Relaxed structures: I-42m NiSi3P4(102) on P3221 SiO2(10-10)

1 cell of NiSi3P4(102) on 3 of SiO2(10-10), with [010] along [0001]; the film is strained by +4.4% and +0.1% in the plane and −1.6% along its normal. The learned potential PET-MAD placed the film on the substrate, for up to three pairs of terminations. DFT then relaxed up to 6 Å on each side of the interface, with the rest of the substrate held and the rest of the film rigid, and the same atoms of each slab alone.

The interface (13 Ni, 90 O, 52 P and 84 Si atoms), relaxed in r2SCAN+rVV10:
239
Lattice="0 5.3827 0 -14.622 0 0 0 0 60.48" pbc="T T F"
O -10.149 4.505 7.891
O -5.275 4.505 7.891
O -0.401 4.505 7.891
Si -9.779 3.753 9.143
Si -4.905 3.753 9.143
Si -0.031 3.753 9.143
O -10.487 2.419 9.685
O -5.613 2.419 9.685
O -0.739 2.419 9.685
O -13.547 4.196 10.239
O -8.673 4.196 10.239
O -3.799 4.196 10.239
O -12.494 1.178 10.829
O -7.62 1.178 10.829
O -2.746 1.178 10.829
Si -11.027 1.794 11.074
Si -6.153 1.794 11.074
Si -1.279 1.794 11.074
Si -13.462 5.38 11.35
Si -8.588 5.38 11.35
Si -3.714 5.38 11.35
O -10.067 0.599 11.581
O -5.193 0.599 11.581
O -0.319 0.599 11.581
O -11.06 2.972 12.177
O -6.186 2.972 12.177
O -1.312 2.972 12.177
O -12.926 4.76 12.734
O -8.052 4.76 12.734
O -3.178 4.76 12.734
Si -12.003 3.579 13.337
Si -7.129 3.579 13.337
Si -2.255 3.579 13.337
O -12.946 2.396 13.901
O -8.072 2.396 13.901
O -3.198 2.396 13.901
O -11.078 4.193 14.502
O -6.204 4.193 14.502
O -1.33 4.193 14.502
O -10.093 1.19 15.07
O -5.219 1.19 15.07
O -0.345 1.19 15.07
Si -13.49 1.794 15.296
Si -8.616 1.794 15.296
Si -3.742 1.794 15.296
Si -11.053 0 15.596
Si -6.179 0 15.596
Si -1.305 0 15.596
O -12.53 0.604 15.822
O -7.656 0.604 15.822
O -2.782 0.604 15.822
O -13.515 2.984 16.39
O -8.641 2.984 16.39
O -3.767 2.984 16.39
O -10.51 4.779 16.988
O -5.636 4.779 16.988
O -0.762 4.779 16.988
Si -14.449 3.588 17.556
Si -9.575 3.588 17.556
Si -4.701 3.588 17.556
O -10.51 2.398 18.125
O -5.636 2.398 18.125
O -0.762 2.398 18.125
O -13.515 4.193 18.723
O -8.641 4.193 18.723
O -3.767 4.193 18.723
O -12.53 1.19 19.291
O -7.656 1.19 19.291
O -2.782 1.19 19.291
Si -11.053 1.794 19.517
Si -6.179 1.794 19.517
Si -1.305 1.794 19.517
Si -13.49 0 19.817
Si -8.616 0 19.817
Si -3.742 0 19.817
O -10.093 0.604 20.043
O -5.219 0.604 20.043
O -0.345 0.604 20.043
O -11.078 2.984 20.611
O -6.204 2.984 20.611
O -1.33 2.984 20.611
O -12.947 4.779 21.209
O -8.073 4.779 21.209
O -3.199 4.779 21.209
Si -12.012 3.588 21.777
Si -7.138 3.588 21.777
Si -2.264 3.588 21.777
O -12.947 2.398 22.346
O -8.073 2.398 22.346
O -3.199 2.398 22.346
O -11.078 4.193 22.944
O -6.204 4.193 22.944
O -1.33 4.193 22.944
O -10.093 1.19 23.512
O -5.219 1.19 23.512
O -0.345 1.19 23.512
Si -13.49 1.794 23.738
Si -8.616 1.794 23.738
Si -3.742 1.794 23.738
Si -11.044 0 24.037
Si -6.185 0.013 24.024
Si -1.298 0 24.041
O -12.521 0.604 24.253
O -7.669 0.594 24.261
O -2.775 0.608 24.259
O -8.602 3.028 24.763
O -13.617 2.894 24.941
O -3.82 2.949 24.871
O -10.466 4.784 25.422
O -5.595 4.846 25.415
O -0.735 4.807 25.44
Si -9.552 3.555 25.938
Si -4.87 3.516 25.958
Si -14.574 3.543 26.085
O -6.034 2.433 26.265
O -10.517 2.339 26.376
O -1.086 2.506 26.629
O -8.588 3.968 27.167
O -13.655 4.109 27.322
O -4.111 3.833 27.35
O -12.508 1.163 27.493
O -7.845 1.047 27.586
O -2.71 0.554 27.662
Si -11.005 1.65 27.738
Si -6.415 1.769 27.68
Si -1.523 1.626 27.929
O -5.31 0.681 28.031
O -10.245 0.29 28.132
Si -13.419 0.053 28.24
Si -8.702 5.21 28.203
Si -4.01 5.169 28.276
O -0.161 0.888 28.365
O -6.462 2.841 28.87
O -10.789 2.681 28.953
O -2.123 2.564 29.099
Si -10.542 3.513 30.329
Si -6.556 3.535 30.333
P -12.534 4.731 30.316
P -8.515 4.71 30.363
P -1.314 5.096 30.439
P -4.482 4.501 30.452
Si -1.927 3.067 30.645
Ni -14.344 3.618 30.896
Si -4.746 0.749 32.045
P -6.706 2.018 32.031
Si -12.193 0.731 32.116
Ni -8.494 0.746 32.053
P -10.271 2.015 32.069
P -14.046 2.011 32.209
Si -1.183 0.601 32.401
P -2.898 2.06 32.392
P -8.482 4.814 33.795
Si -10.284 3.394 33.91
Si -6.636 3.398 33.905
P -4.747 4.735 33.92
Si -13.915 3.428 33.995
Ni -3.031 3.436 34.034
P -12.079 4.809 34.022
P -1.235 4.599 34.098
Si -8.451 0.707 35.749
P -10.354 2.007 35.739
P -2.985 2.08 35.672
Ni -12.101 0.723 35.761
Si -4.805 0.717 35.756
Si -1.137 0.712 35.758
P -13.847 2.007 35.773
P -6.619 2.096 35.839
Si -2.963 3.398 37.545
P -4.866 4.699 37.535
P -12.118 4.771 37.468
Si -13.938 3.408 37.552
Si -10.27 3.404 37.554
Ni -6.613 3.415 37.557
P -8.358 4.699 37.569
P -1.131 4.787 37.635
Si -12.097 0.707 39.341
Si -8.45 0.717 39.348
Si -4.782 0.712 39.35
P -13.999 2.007 39.331
P -6.63 2.08 39.264
Ni -1.125 0.723 39.353
P -2.87 2.007 39.365
P -10.265 2.096 39.431
Si -13.916 3.404 41.146
Ni -10.258 3.415 41.149
Si -6.609 3.398 41.137
Si -2.962 3.408 41.144
P -8.511 4.699 41.126
P -1.142 4.771 41.06
P -12.004 4.699 41.161
P -4.776 4.787 41.227
Si -12.096 0.717 42.94
Si -8.428 0.712 42.941
Ni -4.77 0.723 42.944
Si -1.12 0.707 42.933
P -3.023 2.007 42.922
P -10.275 2.08 42.855
P -6.515 2.007 42.957
P -13.91 2.096 43.023
Ni -13.904 3.415 44.74
Si -10.254 3.398 44.729
Si -6.607 3.408 44.735
Si -2.939 3.404 44.737
P -12.156 4.699 44.718
P -4.787 4.771 44.651
P -1.027 4.699 44.753
P -8.422 4.787 44.818
P -13.921 2.08 46.447
Si -12.073 0.712 46.533
Ni -8.416 0.723 46.536
Si -4.766 0.707 46.524
Si -1.119 0.717 46.531
P -10.161 2.007 46.548
P -6.668 2.007 46.514
P -2.934 2.096 46.614
P -8.476 4.774 48.24
Si -13.853 3.316 48.327
P -4.745 4.692 48.298
P -1.089 4.68 48.298
Si -10.247 3.321 48.372
Si -6.635 3.404 48.376
P -12.049 4.699 48.352
Ni -2.908 3.45 48.464
P -2.979 1.779 49.934
Si -1.021 0.713 50.113
P -13.699 1.944 50.15
Si -4.915 0.537 50.202
Si -8.445 0.646 50.216
P -10.419 1.942 50.18
P -6.624 2.056 50.222
Ni -12.099 0.228 50.352
Si -2.889 3.806 50.783
Ni -6.613 3.931 51.243
Si -13.652 3.963 51.238
Si -10.462 3.995 51.316
P -4.641 4.572 51.916
P -1.075 4.714 51.867
P -8.496 4.766 52.005
P -12.105 4.622 52.613

The strained slab of I-42m NiSi3P4(102) alone (13 Ni, 52 P and 39 Si atoms), relaxed in r2SCAN+rVV10:
104
Lattice="0 5.3827 0 -14.622 0 0 0 0 36" pbc="T T F"
P -8.506 4.716 6.532
P -12.107 4.769 7.108
P -1.331 4.587 7.191
P -4.891 4.726 7.263
Si -10.136 3.997 7.827
Si -6.95 3.983 7.87
Ni -13.99 4.031 7.98
Si -3.072 3.782 8.329
Ni -8.5 0.236 8.759
Si -1.004 0.527 8.909
Si -12.201 0.618 8.912
P -13.966 2.074 8.889
Si -4.941 0.724 9.029
P -10.18 1.94 8.972
P -6.907 1.971 8.986
P -2.976 1.787 9.201
Ni -3.045 3.441 10.677
Si -10.333 3.326 10.779
Si -6.738 3.348 10.823
Si -13.954 3.411 10.757
P -8.549 4.724 10.752
P -4.849 4.684 10.839
P -1.229 4.704 10.82
P -12.108 4.793 10.9
P -3.031 2.083 12.532
Ni -12.147 0.727 12.62
Si -8.497 0.71 12.609
Si -4.851 0.721 12.616
Si -1.183 0.716 12.617
P -13.893 2.011 12.633
P -10.4 2.011 12.598
P -6.665 2.099 12.698
P -12.164 4.775 14.327
Si -13.985 3.412 14.411
Si -10.316 3.407 14.413
Ni -6.659 3.419 14.416
Si -3.009 3.402 14.405
P -8.404 4.703 14.428
P -4.912 4.702 14.394
P -1.177 4.791 14.494
P -6.676 2.083 16.123
Si -12.143 0.71 16.201
Si -8.496 0.721 16.207
Si -4.828 0.716 16.209
Ni -1.171 0.727 16.212
P -14.045 2.011 16.19
P -2.916 2.011 16.224
P -10.311 2.099 16.29
P -1.188 4.775 17.919
Si -13.962 3.407 18.005
Ni -10.304 3.419 18.008
Si -6.655 3.402 17.996
Si -3.008 3.412 18.003
P -12.05 4.703 18.02
P -8.557 4.702 17.986
P -4.822 4.791 18.086
P -10.322 2.083 19.715
Si -12.142 0.721 19.799
Si -8.474 0.716 19.801
Ni -4.816 0.727 19.804
Si -1.166 0.71 19.792
P -6.561 2.011 19.816
P -3.069 2.011 19.782
P -13.956 2.099 19.882
P -4.833 4.775 21.511
Ni -13.95 3.419 21.599
Si -10.3 3.402 21.588
Si -6.654 3.412 21.595
Si -2.985 3.407 21.597
P -12.203 4.702 21.577
P -1.073 4.703 21.612
P -8.468 4.791 21.678
P -13.967 2.083 23.307
Si -12.119 0.716 23.392
Ni -8.462 0.727 23.395
Si -4.812 0.71 23.384
Si -1.165 0.721 23.39
P -10.207 2.011 23.408
P -6.714 2.011 23.373
P -2.98 2.099 23.473
P -8.522 4.778 25.099
Si -13.899 3.32 25.186
Si -10.293 3.325 25.232
Si -6.681 3.408 25.236
P -12.095 4.703 25.212
P -4.791 4.696 25.157
P -1.135 4.684 25.157
Ni -2.954 3.454 25.323
P -3.025 1.783 26.794
Si -1.067 0.717 26.972
P -13.745 1.948 27.009
P -10.465 1.946 27.04
Si -4.961 0.541 27.062
Si -8.491 0.65 27.075
P -6.67 2.059 27.082
Ni -12.145 0.231 27.211
Si -2.935 3.81 27.642
Ni -6.659 3.934 28.102
Si -13.698 3.967 28.098
Si -10.508 3.999 28.175
P -1.121 4.718 28.727
P -4.687 4.576 28.775
P -8.543 4.77 28.864
P -12.151 4.625 29.473

The interface (13 Ni, 90 O, 52 P and 84 Si atoms), relaxed in r2SCAN+rVV10:
239
Lattice="0 5.3827 0 -14.622 0 0 0 0 57.6" pbc="T T F"
O -13.638 3.945 6.768
O -8.764 3.945 6.768
O -3.89 3.945 6.768
O -11.87 0.761 7.007
O -6.996 0.761 7.007
O -2.122 0.761 7.007
Si -13.154 5.165 7.558
Si -8.28 5.165 7.558
Si -3.406 5.165 7.558
Si -10.784 1.584 7.776
Si -5.91 1.584 7.776
Si -1.036 1.584 7.776
O -14.216 1.032 7.864
O -9.342 1.032 7.864
O -4.468 1.032 7.864
O -11.064 2.802 8.72
O -6.19 2.802 8.72
O -1.316 2.802 8.72
O -12.652 4.863 9.122
O -7.778 4.863 9.122
O -2.904 4.863 9.122
Si -11.986 3.586 9.817
Si -7.112 3.586 9.817
Si -2.238 3.586 9.817
O -12.996 2.469 10.392
O -8.122 2.469 10.392
O -3.248 2.469 10.392
O -11.05 4.16 11.004
O -6.176 4.16 11.004
O -1.302 4.16 11.004
O -10.09 1.18 11.527
O -5.216 1.18 11.527
O -0.342 1.18 11.527
Si -13.493 1.802 11.772
Si -8.619 1.802 11.772
Si -3.745 1.802 11.772
Si -11.053 0 12.072
Si -6.179 0 12.072
Si -1.305 0 12.072
O -12.53 0.604 12.298
O -7.656 0.604 12.298
O -2.782 0.604 12.298
O -13.515 2.984 12.867
O -8.641 2.984 12.867
O -3.767 2.984 12.867
O -10.51 4.779 13.465
O -5.636 4.779 13.465
O -0.762 4.779 13.465
Si -14.449 3.588 14.033
Si -9.575 3.588 14.033
Si -4.701 3.588 14.033
O -10.51 2.398 14.601
O -5.636 2.398 14.601
O -0.762 2.398 14.601
O -13.515 4.193 15.199
O -8.641 4.193 15.199
O -3.767 4.193 15.199
O -12.53 1.19 15.768
O -7.656 1.19 15.768
O -2.782 1.19 15.768
Si -11.053 1.794 15.993
Si -6.179 1.794 15.993
Si -1.305 1.794 15.993
Si -13.49 0 16.294
Si -8.616 0 16.294
Si -3.742 0 16.294
O -10.093 0.604 16.519
O -5.219 0.604 16.519
O -0.345 0.604 16.519
O -11.078 2.984 17.088
O -6.204 2.984 17.088
O -1.33 2.984 17.088
O -12.947 4.779 17.686
O -8.073 4.779 17.686
O -3.199 4.779 17.686
Si -12.012 3.588 18.254
Si -7.138 3.588 18.254
Si -2.264 3.588 18.254
O -12.947 2.398 18.822
O -8.073 2.398 18.822
O -3.199 2.398 18.822
O -11.078 4.193 19.42
O -6.204 4.193 19.42
O -1.33 4.193 19.42
O -10.093 1.19 19.988
O -5.219 1.19 19.988
O -0.345 1.19 19.988
Si -13.49 1.794 20.214
Si -8.616 1.794 20.214
Si -3.742 1.794 20.214
Si -11.053 0 20.515
Si -6.179 0 20.515
Si -1.305 0 20.515
O -12.53 0.604 20.74
O -7.656 0.604 20.74
O -2.782 0.604 20.74
O -13.515 2.984 21.309
O -8.641 2.984 21.309
O -3.767 2.984 21.309
O -10.53 4.754 21.902
O -5.635 4.766 21.902
O -0.757 4.805 21.912
Si -14.352 3.692 22.465
Si -9.441 3.723 22.51
Si -4.608 3.673 22.507
O -0.575 2.531 23.184
O -5.423 2.502 23.278
O -8.375 4.597 23.345
O -13.279 4.394 23.429
O -10.206 2.659 23.471
O -3.611 4.446 23.519
O -12.195 1.179 24.438
O -2.499 1.328 24.404
Si -1 1.879 24.582
O -7.287 1.241 24.685
Si -5.825 1.945 24.745
Si -13.246 5.366 24.705
Si -3.453 0.073 24.769
Si -10.748 1.837 24.755
Si -8.317 5.375 24.761
O -0.077 0.621 24.97
O -9.759 0.622 25.123
O -4.85 0.741 25.213
O -0.822 3.015 25.729
O -5.73 3.214 25.771
O -8.007 4.229 25.858
O -12.943 4.443 25.985
O -2.843 4.636 26.01
O -10.902 2.805 26.055
Si -1.802 3.707 26.818
Si -12.151 3.389 26.919
Si -6.897 3.619 26.891
O -13.083 2.104 27.364
O -2.613 2.432 27.474
O -6.98 2.134 27.596
Si -13.438 0.952 28.512
P -0.876 5.068 28.49
P -4.501 5.266 28.489
Si -2.611 1.21 28.595
P -11.639 4.861 28.56
P -7.914 4.979 28.626
Si -6.365 1.181 28.803
Ni -9.831 0.569 28.906
P -9.829 2.232 30.247
Ni -0.725 3.775 30.305
P -13.663 2.366 30.357
P -2.477 2.49 30.424
Si -11.703 3.607 30.428
Si -4.389 3.836 30.366
Si -8.052 3.698 30.452
P -6.198 2.42 30.64
P -0.722 5.013 32.083
Si -13.549 1.006 32.179
Si -9.885 0.981 32.175
Si -2.549 1.042 32.204
P -7.97 5.112 32.207
P -4.446 5.135 32.231
Ni -6.207 0.985 32.25
P -11.736 4.988 32.273
P -6.207 2.336 33.917
P -13.459 2.409 33.984
P -9.967 2.409 34.018
Ni -11.712 3.693 34.006
Si -8.055 3.704 34.003
Si -4.386 3.699 34.001
Si -0.74 3.71 33.994
P -2.572 2.32 34.084
P -11.695 5.028 35.713
Si -13.543 1.012 35.798
Si -9.875 1.008 35.797
Si -6.228 1.018 35.79
Ni -2.578 1.001 35.801
P -4.326 5.1 35.779
P -0.833 5.1 35.814
P -8.06 5.012 35.88
P -2.561 2.336 37.509
P -9.814 2.409 37.575
P -6.321 2.409 37.61
Si -11.716 3.71 37.586
Ni -8.066 3.693 37.597
Si -4.409 3.704 37.594
Si -0.741 3.699 37.592
P -13.548 2.32 37.675
P -8.049 5.028 39.304
Ni -13.555 1.001 39.393
Si -9.897 1.012 39.39
Si -6.229 1.008 39.388
Si -2.583 1.018 39.382
P -11.809 5.1 39.405
P -0.68 5.1 39.371
P -4.415 5.012 39.471
P -13.538 2.336 41.1
P -6.168 2.409 41.167
P -2.676 2.409 41.201
Si -11.718 3.699 41.184
Si -8.071 3.71 41.177
Ni -4.421 3.693 41.189
Si -0.764 3.704 41.186
P -9.903 2.32 41.267
P -4.404 5.028 42.896
Si -13.559 1.018 42.973
Ni -9.909 1.001 42.985
Si -6.252 1.012 42.982
Si -2.584 1.008 42.98
P -11.657 5.1 42.963
P -8.164 5.1 42.997
P -0.769 5.012 43.063
P -9.892 2.336 44.692
P -13.652 2.409 44.793
P -2.523 2.409 44.759
Si -11.74 3.704 44.778
Si -8.072 3.699 44.776
Si -4.425 3.71 44.769
Ni -0.776 3.693 44.781
P -6.257 2.32 44.859
P -0.715 5.024 46.484
P -8.102 5.119 46.542
P -4.446 5.107 46.542
Si -2.556 1.012 46.621
Si -13.566 1.095 46.617
Si -9.96 1.1 46.571
P -11.764 5.1 46.597
Ni -6.284 0.966 46.708
P -6.212 2.637 48.179
P -13.394 2.474 48.425
P -10.114 2.472 48.395
Si -8.17 3.703 48.358
Si -4.277 3.879 48.447
P -2.567 2.361 48.467
Si -0.747 3.77 48.461
Ni -11.714 4.189 48.597
Si -6.302 0.61 49.027
Si -10.161 0.453 49.483
Ni -2.578 0.485 49.488
Si -13.352 0.421 49.56
P -8.116 5.085 50.112
P -0.695 5.033 50.25
P -4.551 5.226 50.16
P -11.708 5.177 50.858
